Relaxed structures from a DFT study of Cu on Zn's site in Zn2SnO4 (P4122)

They can include metastable forms and reference structures, such as a clean host or a free molecule. Learned potentials proposed many of the starting structures, and made any amorphous part.

A periodic cell (CuO64Sn16Zn31, charge -1), relaxed in HSE06:
112
Lattice="6.133 6.133 -8.6148 6.133 -6.133 -8.6148 -6.133 6.133 -8.6148" pbc="T T T"
Zn 4.79 6.149 -23.726
O 4.55 3.21 -21.628
O 4.56 6.059 -21.584
Sn 3.066 4.703 -21.534
Zn 6.131 4.761 -21.538
O 7.722 3.209 -21.442
O 2.928 4.561 -19.48
Sn 7.571 3.074 -19.38
O 6.204 4.568 -19.431
O 2.938 1.6 -19.29
O 6.207 1.584 -19.348
O 9.059 1.596 -19.295
O 2.938 7.727 -19.29
Zn 4.567 4.574 -18.305
O 7.687 0.1 -17.281
O 7.7 2.934 -17.325
O 1.674 2.999 -17.331
O 1.575 6.223 -17.274
O 1.586 9.058 -17.324
O 4.578 0.099 -17.173
Zn 6.132 1.411 -17.227
Sn 3.049 1.451 -17.224
Sn 9.217 1.451 -17.229
O 4.561 6.213 -17.178
Zn 0 7.526 -17.227
Sn 3.07 7.58 -17.23
O 10.585 -0.005 -17.145
O 4.566 2.934 -17.129
Zn 1.558 4.586 -16.155
O 3.207 1.596 -15.159
O 9.328 1.6 -15.164
O 3.202 7.731 -15.169
Zn 4.751 0.011 -15.079
O 6.059 1.583 -15.106
Sn -1.426 3.065 -15.092
Sn 4.696 3.074 -15.074
Zn -1.393 6.134 -15.075
Zn 4.747 6.139 -15.073
O -0.079 7.711 -15.12
Sn -1.445 9.207 -15.07
O 3.21 -1.581 -14.976
O 6.063 -1.564 -15.028
O 9.328 -1.596 -14.972
O -0.091 1.583 -14.997
O -0.07 4.576 -15.026
O 3.208 4.557 -14.976
O 6.062 4.568 -15.023
O -0.064 10.685 -15.021
Zn 1.559 1.565 -13.984
Zn 7.696 1.564 -13.998
Zn 1.548 7.694 -13.995
O 4.543 -2.917 -13.022
O 4.563 -0.067 -12.968
O -1.589 3.224 -13.014
O 4.544 3.209 -13.012
O -1.572 6.072 -12.968
O 4.553 6.063 -12.978
Sn 3.069 -1.432 -12.919
Zn 6.14 -1.381 -12.917
O 1.581 -0.07 -12.861
O 7.706 -0.061 -12.871
Sn -3.065 4.702 -12.921
Sn 3.064 4.701 -12.919
Zn -0.006 4.752 -12.922
Zn 6.136 4.762 -12.916
O 1.57 6.066 -12.871
O 7.722 -2.908 -12.825
O 1.59 3.216 -12.817
O 7.717 3.21 -12.826
Zn -1.548 1.566 -11.869
Zn 4.585 1.561 -11.844
Zn -1.563 7.697 -11.842
O 2.926 -1.576 -10.863
O -3.194 4.538 -10.868
O 2.923 4.552 -10.863
O 6.204 -1.557 -10.813
Zn 1.386 0.006 -10.766
Zn 7.526 0.002 -10.765
Sn 1.437 3.077 -10.762
Sn 7.578 3.075 -10.77
O 0.07 4.568 -10.812
O 6.198 4.553 -10.818
Zn 1.382 6.144 -10.76
Sn 7.559 -3.069 -10.747
O 0.075 1.581 -10.718
O 2.932 1.598 -10.67
O 6.213 1.579 -10.72
Zn 4.576 -1.548 -9.684
Zn -1.565 4.609 -9.682
Zn 4.571 4.577 -9.688
O 1.572 0.08 -8.661
O 1.587 2.941 -8.703
O -4.454 6.13 -8.692
Cu 6.131 -4.853 -8.616
O 4.559 0.089 -8.565
Zn 0 1.39 -8.612
Sn 3.063 1.446 -8.609
O 4.462 -3.136 -8.508
O -1.586 2.941 -8.521
O 4.548 2.924 -8.515
Zn 1.567 -1.559 -7.535
Zn -4.571 4.578 -7.536
Zn 1.566 4.609 -7.542
O -0.074 1.581 -6.506
O 3.195 1.593 -6.549
Sn -1.436 3.077 -6.463
O 3.205 -1.572 -6.36
Zn 1.549 1.566 -5.355
O 1.575 -0.074 -4.256
Zn -1.558 1.565 -3.24
O 0.091 1.583 -2.227
Zn 1.346 0.016 -2.114

A periodic cell (CuO64Sn16Zn31, charge +1, net moment 2 μB), relaxed in DD-RSH-CAM:
112
Lattice="6.133 6.133 -8.6148 6.133 -6.133 -8.6148 -6.133 6.133 -8.6148" pbc="T T T"
Zn 4.737 6.127 -23.682
O 4.53 3.2 -21.636
O 4.556 6.048 -21.591
Zn 6.13 4.732 -21.529
O 7.723 3.202 -21.426
Zn 4.585 7.676 -20.446
O 2.922 4.529 -19.482
Sn 7.583 3.069 -19.378
O 6.226 4.553 -19.427
O 2.902 1.591 -19.265
O 6.223 1.579 -19.314
O 9.068 1.593 -19.275
O 2.926 7.727 -19.276
Zn 4.588 4.598 -18.306
O 7.742 0.08 -17.276
O 1.462 0.176 -17.25
O 1.48 2.869 -17.314
O 7.764 2.937 -17.33
O 1.577 6.221 -17.28
O 1.593 9.077 -17.337
O 4.522 0.08 -17.187
O 10.801 0.177 -17.212
Sn 3.059 1.447 -17.224
Zn 6.132 1.376 -17.231
Sn 9.203 1.447 -17.238
O 4.55 6.227 -17.182
Sn 3.065 7.585 -17.226
O 4.499 2.937 -17.132
Zn 1.538 4.609 -16.133
Zn 1.524 10.716 -16.143
O -0.063 1.58 -15.244
O 3.195 1.593 -15.187
O 9.362 1.591 -15.198
O 3.198 7.727 -15.179
Zn 4.73 -0.002 -15.075
O 6.041 1.579 -15.148
Sn -1.451 3.072 -15.065
Sn 4.681 3.069 -15.084
Zn -1.398 6.14 -15.074
Zn 4.734 6.138 -15.08
O -0.092 7.714 -15.126
Sn -1.453 9.197 -15.073
O 3.19 -1.592 -14.976
O 9.342 -1.584 -14.978
O -0.096 4.55 -15.024
O 3.195 4.535 -14.974
O 6.038 4.554 -15.035
O -0.102 10.692 -15.023
Zn 1.568 1.544 -14
Zn 7.679 1.545 -14.008
Zn 1.547 7.682 -13.998
O 4.537 -2.935 -13.024
O 4.549 -0.091 -12.976
O -1.589 3.191 -13.031
O 4.54 3.202 -13.036
O -1.583 6.04 -12.968
O 4.558 6.043 -12.967
Sn 3.062 -1.449 -12.925
Zn 6.129 -1.391 -12.933
Sn 9.2 -1.448 -12.925
O 1.573 -0.089 -12.881
O 7.714 -0.093 -12.88
Zn 0.002 4.742 -12.915
Sn 3.069 4.684 -12.922
Zn 6.133 4.732 -12.934
O 1.582 6.042 -12.871
O 7.719 -2.941 -12.816
O 1.593 3.198 -12.824
O 7.734 3.2 -12.826
Zn 4.584 1.549 -11.85
Zn -1.548 7.678 -11.839
Zn 4.563 7.677 -11.848
O 2.936 -1.597 -10.873
O -3.211 4.549 -10.87
O 2.941 4.541 -10.871
Sn 7.582 -3.062 -10.782
O 6.227 -1.584 -10.824
Zn 1.397 0.005 -10.768
Zn 7.529 0.007 -10.773
Sn 1.454 3.065 -10.769
Sn 7.584 3.064 -10.774
O 0.097 4.555 -10.817
O 6.232 4.559 -10.824
Zn 1.401 6.131 -10.773
O 0.093 1.581 -10.72
O 2.933 1.594 -10.668
O 6.223 1.581 -10.721
O 6.194 -4.553 -10.603
Zn 4.593 -1.525 -9.714
Zn -1.544 4.569 -9.698
Zn 4.607 4.583 -9.704
O 1.581 0.094 -8.666
O 1.595 2.931 -8.721
Cu 6.133 -4.648 -8.616
O 4.554 0.088 -8.567
Zn -0.001 1.398 -8.616
Zn 6.132 1.401 -8.616
Sn 3.066 1.452 -8.621
O 4.651 -3.265 -8.533
O -1.597 2.931 -8.512
O 4.538 2.945 -8.511
Zn 1.543 -1.535 -7.542
Zn 1.542 4.569 -7.535
O 3.204 1.594 -6.571
O -0.095 1.581 -6.513
Sn -1.456 3.065 -6.464
O 3.208 -1.604 -6.366
O -0.099 4.555 -6.416
Zn 1.546 1.543 -5.402
Sn 3.064 -1.448 -4.308
O 1.575 -0.085 -4.256
Zn 1.394 -0.006 -2.165

A periodic cell (CuO64Sn16Zn31, net moment 1 μB), relaxed in DD-RSH-CAM:
112
Lattice="6.133 6.133 -8.6148 6.133 -6.133 -8.6148 -6.133 6.133 -8.6148" pbc="T T T"
Zn 4.736 6.15 -23.703
O 4.536 3.213 -21.642
O 4.553 6.053 -21.59
Sn 3.066 4.689 -21.533
Zn 6.133 4.752 -21.542
O 7.724 3.212 -21.434
O 2.927 4.538 -19.48
Sn 7.579 3.079 -19.386
O 6.219 4.566 -19.437
O 2.937 1.606 -19.275
O 6.226 1.587 -19.339
O 9.061 1.611 -19.278
O 2.933 7.721 -19.274
Zn 4.586 4.589 -18.303
O 7.733 0.101 -17.277
O 1.55 2.884 -17.318
O 7.699 2.936 -17.335
O 1.584 6.215 -17.271
O 1.59 9.05 -17.329
O 4.584 0.098 -17.178
O 10.727 0.158 -17.199
Sn 3.076 1.434 -17.23
Zn 6.145 1.407 -17.227
Cu 0.008 1.453 -17.232
Sn 9.203 1.482 -17.229
O 4.558 6.226 -17.176
Zn 0.006 7.537 -17.223
Sn 3.068 7.58 -17.224
O 4.522 2.938 -17.122
Zn 1.539 4.578 -16.146
O -0.089 1.602 -15.192
O 3.205 1.593 -15.182
O 9.333 1.598 -15.175
O 3.205 7.726 -15.175
Zn 4.747 0.001 -15.072
O 6.042 1.586 -15.12
Sn -1.465 3.084 -15.087
Sn 4.68 3.071 -15.073
Zn -1.406 6.148 -15.071
Zn 4.739 6.136 -15.07
O -0.094 7.725 -15.12
Sn -1.451 9.214 -15.076
O 3.209 -1.596 -14.966
O 9.336 -1.578 -14.97
O 3.197 4.539 -14.969
O -0.1 4.565 -15.025
O 6.039 4.558 -15.023
O -0.093 10.702 -15.031
Zn 1.543 1.556 -14.017
Zn 7.679 1.552 -13.992
Zn 1.548 7.686 -13.996
O 4.541 -2.93 -13.018
O 4.557 -0.089 -12.966
O -1.592 3.205 -13.036
O 4.538 3.207 -13.024
O -1.581 6.049 -12.966
O 4.555 6.047 -12.962
Sn 3.065 -1.443 -12.924
Zn 6.132 -1.399 -12.913
O 1.578 -0.079 -12.886
O 7.711 -0.091 -12.868
Sn -3.069 4.69 -12.91
Zn -0.001 4.744 -12.921
Sn 3.067 4.688 -12.92
Zn 6.134 4.738 -12.915
O 1.581 6.047 -12.872
O 7.725 -2.932 -12.807
O 1.593 3.206 -12.821
O 7.727 3.204 -12.812
Zn -1.548 1.556 -11.844
Zn 4.587 1.555 -11.843
Zn -1.546 7.689 -11.847
O 2.92 -1.574 -10.878
O -3.19 4.524 -10.87
O 2.934 4.549 -10.872
Sn 7.583 -3.07 -10.76
O 6.225 -1.582 -10.808
Zn 1.4 0.011 -10.77
Zn 7.529 -0.002 -10.76
Sn 1.453 3.074 -10.77
Sn 7.589 3.063 -10.763
O 0.095 4.561 -10.816
O 6.228 4.55 -10.811
Zn 1.401 6.141 -10.766
O 6.217 -4.556 -10.662
O 0.093 1.587 -10.721
O 2.932 1.605 -10.663
O 6.228 1.578 -10.718
Zn 4.573 -1.517 -9.693
Zn -1.543 4.587 -9.683
Zn 4.592 4.615 -9.685
O 1.583 0.103 -8.661
O 1.591 2.943 -8.719
O -4.489 6.171 -8.68
O 4.555 0.118 -8.565
Zn 0.001 1.404 -8.614
Sn 3.066 1.47 -8.613
O 4.463 -3.122 -8.503
O -1.592 2.93 -8.504
O 4.532 2.958 -8.507
Zn 1.548 -1.539 -7.538
Zn -4.576 4.578 -7.537
Zn 1.549 4.595 -7.537
O 3.201 1.608 -6.563
O -0.089 1.581 -6.503
Sn -1.449 3.066 -6.454
O -0.087 4.554 -6.406
O 3.191 -1.575 -6.34
Zn 1.55 1.548 -5.377
O 1.577 -0.083 -4.238
Zn -1.546 1.552 -3.215
Zn 1.396 -0.011 -2.124

A periodic cell (CuO64Sn16Zn31, charge -1), relaxed in DD-RSH-CAM:
112
Lattice="6.133 6.133 -8.6148 6.133 -6.133 -8.6148 -6.133 6.133 -8.6148" pbc="T T T"
Zn 4.772 6.149 -23.723
O 4.543 3.21 -21.639
O 4.554 6.042 -21.581
Sn 3.067 4.694 -21.535
Zn 6.132 4.749 -21.539
O 7.731 3.208 -21.432
O 2.93 4.554 -19.492
Sn 7.581 3.073 -19.38
O 6.222 4.561 -19.431
O 2.945 1.609 -19.282
O 6.225 1.589 -19.349
O 9.06 1.604 -19.283
O 2.935 7.735 -19.278
Zn 4.574 4.58 -18.305
O 7.69 0.115 -17.28
O 7.706 2.933 -17.335
O 1.689 3.001 -17.347
O 1.58 6.238 -17.274
O 1.594 9.058 -17.334
O 4.576 0.114 -17.174
Zn 6.132 1.422 -17.227
Sn 3.052 1.456 -17.227
Sn 9.213 1.458 -17.226
O 4.555 6.229 -17.179
Zn 0 7.536 -17.227
Sn 3.07 7.587 -17.23
O 10.577 0.014 -17.143
O 4.56 2.933 -17.12
Zn 1.552 4.588 -16.157
O 3.206 1.604 -15.171
O 9.322 1.609 -15.172
O 3.203 7.738 -15.179
Zn 4.739 0.011 -15.08
O 6.041 1.589 -15.104
Sn -1.44 3.066 -15.088
Sn 4.685 3.072 -15.075
Zn -1.403 6.133 -15.074
Zn 4.736 6.138 -15.073
O -0.095 7.716 -15.119
Sn -1.451 9.208 -15.07
O 3.21 -1.59 -14.965
O 9.328 -1.603 -14.962
O -0.116 1.589 -14.986
O 3.208 4.548 -14.965
O -0.087 4.567 -15.027
O 6.044 4.561 -15.023
O -0.08 10.681 -15.024
Zn 1.548 1.559 -13.986
Zn 7.687 1.558 -13.995
Zn 1.543 7.687 -13.996
O 4.535 -2.918 -13.033
O 4.557 -0.084 -12.967
O -1.598 3.223 -13.021
O 4.535 3.209 -13.023
O 4.548 6.046 -12.977
O -1.577 6.054 -12.968
Sn 3.069 -1.44 -12.919
Zn 6.14 -1.392 -12.917
O 1.586 -0.086 -12.862
O 7.711 -0.079 -12.871
Sn -3.065 4.694 -12.92
Zn -0.006 4.741 -12.922
Sn 3.064 4.692 -12.919
Zn 6.135 4.75 -12.915
O 1.577 6.049 -12.872
O 7.732 -2.909 -12.818
O 1.598 3.215 -12.807
O 7.723 3.211 -12.815
Zn -1.544 1.559 -11.866
Zn 4.59 1.555 -11.843
Zn -1.553 7.691 -11.844
O 2.926 -1.585 -10.874
O -3.195 4.531 -10.878
O 2.923 4.544 -10.874
Sn 7.572 -3.069 -10.752
O 6.221 -1.566 -10.812
Zn 1.397 0.005 -10.766
Zn 7.536 0.001 -10.765
Sn 1.447 3.076 -10.761
Sn 7.584 3.077 -10.769
O 6.214 4.548 -10.815
O 0.088 4.561 -10.811
Zn 1.394 6.144 -10.76
O 0.091 1.587 -10.719
O 2.931 1.605 -10.66
O 6.229 1.584 -10.72
Zn 4.581 -1.546 -9.682
Zn -1.559 4.614 -9.684
Zn 4.575 4.589 -9.684
O 1.578 0.096 -8.66
O 1.595 2.94 -8.714
O -4.446 6.148 -8.695
Cu 6.132 -4.804 -8.615
O 4.553 0.104 -8.566
Zn 0 1.401 -8.612
Sn 3.064 1.454 -8.609
O 4.446 -3.133 -8.493
O -1.594 2.94 -8.511
O 4.54 2.925 -8.505
Zn 1.559 -1.553 -7.534
Zn -4.574 4.589 -7.541
Zn 1.56 4.614 -7.541
O 3.198 1.601 -6.561
O -0.091 1.587 -6.505
Sn -1.446 3.076 -6.463
O -0.087 4.561 -6.413
O 3.203 -1.579 -6.348
Zn 1.545 1.559 -5.357
O 1.581 -0.091 -4.258
Zn -1.548 1.559 -3.239
O 0.116 1.588 -2.238
Zn 1.363 0.016 -2.116

A periodic cell (CuO64Sn16Zn31, net moment 1 μB), relaxed in HSE06:
112
Lattice="6.133 6.133 -8.6148 6.133 -6.133 -8.6148 -6.133 6.133 -8.6148" pbc="T T T"
Zn 4.751 6.118 -23.731
O 4.546 3.203 -21.635
O 4.563 6.067 -21.616
Zn 6.131 4.748 -21.543
O 7.719 3.207 -21.443
Zn 4.576 7.684 -20.47
O 2.947 4.572 -19.492
Sn 7.578 3.068 -19.382
O 6.21 4.562 -19.437
O 2.926 1.591 -19.29
O 6.204 1.579 -19.338
O 9.06 1.582 -19.292
O 2.933 7.734 -19.293
Zn 4.582 4.59 -18.304
O 1.519 0.15 -17.259
O 7.669 0.076 -17.284
O 7.741 2.935 -17.325
O 1.686 3.03 -17.336
O 1.572 6.238 -17.282
O 1.592 9.094 -17.327
O 10.615 0.008 -17.162
O 4.532 0.085 -17.18
Zn 6.12 1.395 -17.232
Sn 9.191 1.414 -17.234
Sn 3.062 1.478 -17.225
O 4.556 6.22 -17.18
Sn 3.068 7.598 -17.232
O 4.581 2.939 -17.133
Zn 1.569 4.619 -16.146
O -0.06 1.568 -15.194
O 3.207 1.605 -15.167
O 9.334 1.596 -15.177
O 3.202 7.73 -15.17
Zn 4.743 0.009 -15.079
O 6.059 1.58 -15.121
Sn -1.442 3.063 -15.084
Sn 4.701 3.079 -15.071
Zn -1.384 6.131 -15.083
Zn 4.747 6.145 -15.073
O -0.076 7.704 -15.128
Sn -1.447 9.193 -15.079
O 3.197 -1.575 -14.985
O 6.055 -1.565 -15.026
O -0.073 4.556 -15.035
O 3.218 4.569 -14.975
O 6.066 4.574 -15.021
O -0.077 10.685 -15.03
Zn 1.554 1.556 -14.016
Zn 7.69 1.562 -14.002
Zn 1.552 7.694 -14
O 4.549 -2.927 -13.011
O 4.558 -0.069 -12.973
O -1.583 3.2 -13.027
O 4.55 3.213 -13.012
O -1.573 6.06 -12.976
O 4.563 6.073 -12.958
Sn 3.066 -1.437 -12.924
Zn 6.134 -1.378 -12.923
Sn 9.2 -1.435 -12.932
O 1.57 -0.068 -12.882
O 7.708 -0.066 -12.878
Zn 0.001 4.747 -12.931
Sn 3.068 4.7 -12.919
Zn 6.134 4.763 -12.918
O 1.57 6.062 -12.878
O 7.714 -2.929 -12.819
O 1.583 3.202 -12.84
O 7.722 3.212 -12.831
Zn 4.579 1.559 -11.849
Zn -1.558 7.69 -11.849
O 2.936 -1.586 -10.864
O 2.92 4.543 -10.868
O -3.205 4.564 -10.862
Sn 7.59 -3.041 -10.757
O 6.213 -1.56 -10.82
Zn 1.382 0.002 -10.774
Zn 7.528 0.015 -10.775
Sn 1.437 3.064 -10.778
Sn 7.574 3.08 -10.771
O 0.068 4.558 -10.826
O 6.207 4.572 -10.815
Zn 1.371 6.134 -10.773
O 0.069 1.572 -10.726
O 2.927 1.584 -10.68
O 6.209 1.584 -10.724
O 6.204 -4.54 -10.645
Zn 4.587 -1.562 -9.698
Zn -1.555 4.591 -9.692
Zn 4.569 4.567 -9.695
O 1.567 0.073 -8.669
O 1.584 2.928 -8.716
Cu 6.123 -4.678 -8.614
O 4.556 0.062 -8.571
Zn -0.001 1.392 -8.616
Sn 3.063 1.434 -8.62
Zn 6.126 1.393 -8.622
O 4.596 -3.252 -8.54
O -1.581 2.944 -8.52
O 4.55 2.912 -8.526
Zn 1.554 -1.552 -7.542
Zn -4.589 4.613 -7.546
Zn 1.548 4.579 -7.548
O 3.199 1.578 -6.56
O -0.075 1.583 -6.51
Sn -1.444 3.075 -6.458
O 3.207 -1.587 -6.375
O 3.187 4.527 -6.368
Zn 1.554 1.562 -5.384
Sn 3.066 -1.435 -4.311
O 1.574 -0.062 -4.251
Zn -1.548 1.563 -3.21
Zn 1.382 0.014 -2.14
